Relaxed point defects in KNbS2 (P63/mmc)

Each is one defect in a periodic cell, named by the atoms that it adds and removes. Nearby atoms may have rearranged, and its site needn't be the most stable one. Unless it was free, the lattice is the bulk crystal's, which may come from another functional.

One S vacancy (K18Nb18S35), relaxed in r2SCANh:
71
Lattice="-10.3519 0 0 5.176 -8.965 0 0 0 15.5298" pbc="T T T"
K -5.176 -8.929 0.006
K -6.87 -5.995 0.006
K -3.482 -5.995 0.006
K 0 -5.985 0.007
K -8.619 -2.984 0.007
K -5.176 -2.976 -0.001
K -1.733 -2.984 0.007
K -6.89 -0.006 -0.001
K -3.461 -0.006 -0.001
S -1.768 -6.976 2.336
S 1.768 -6.976 2.336
S -6.877 -4.019 2.336
S -3.475 -4.019 2.336
S 0 -3.984 2.325
S -8.645 -0.958 2.336
S -5.176 -0.996 2.348
S -1.707 -0.958 2.336
Nb -1.743 -8.955 3.872
Nb 1.743 -8.955 3.872
Nb -5.176 -8.931 3.888
Nb -6.872 -5.994 3.888
Nb -3.48 -5.994 3.888
Nb 0 -5.974 3.861
Nb -5.176 -3.008 3.872
Nb -1.723 -2.99 3.861
Nb 1.723 -2.99 3.861
S -5.176 -6.973 5.385
S -1.735 -6.957 5.407
S 1.735 -6.957 5.407
S -6.91 -4 5.407
S -3.442 -4 5.407
S 0 -3.984 5.387
S -8.645 -0.996 5.407
S -5.176 -0.996 5.4
S -1.707 -0.996 5.407
K -5.176 -8.957 7.757
K -6.895 -5.981 7.757
K -3.457 -5.981 7.757
K 0 -5.971 7.752
K -5.176 -2.988 7.755
K -1.721 -2.991 7.752
K 1.721 -2.991 7.752
K -6.901 0 7.755
K -3.451 0 7.755
S -3.451 -7.969 10.115
S 0 -7.967 10.112
S 3.451 -7.969 10.115
S -5.176 -4.981 10.115
S -1.725 -4.98 10.116
S 1.725 -4.98 10.116
S -6.903 -1.993 10.112
S -3.449 -1.993 10.112
S 0 -1.993 10.116
Nb -3.451 -5.977 11.649
Nb 3.451 -5.977 11.649
Nb -5.176 -2.988 11.646
Nb -6.901 0 11.646
Nb -3.451 0 11.646
Nb 0 0 11.649
Nb 0 -5.976 11.651
Nb -1.725 -2.989 11.651
Nb 1.725 -2.989 11.651
S -3.45 -7.969 13.184
S 0 -7.97 13.179
S 3.45 -7.969 13.184
S -5.176 -4.98 13.184
S -1.729 -4.983 13.188
S 1.729 -4.983 13.188
S -6.9 -1.992 13.179
S -3.452 -1.992 13.179
S 0 -1.988 13.188
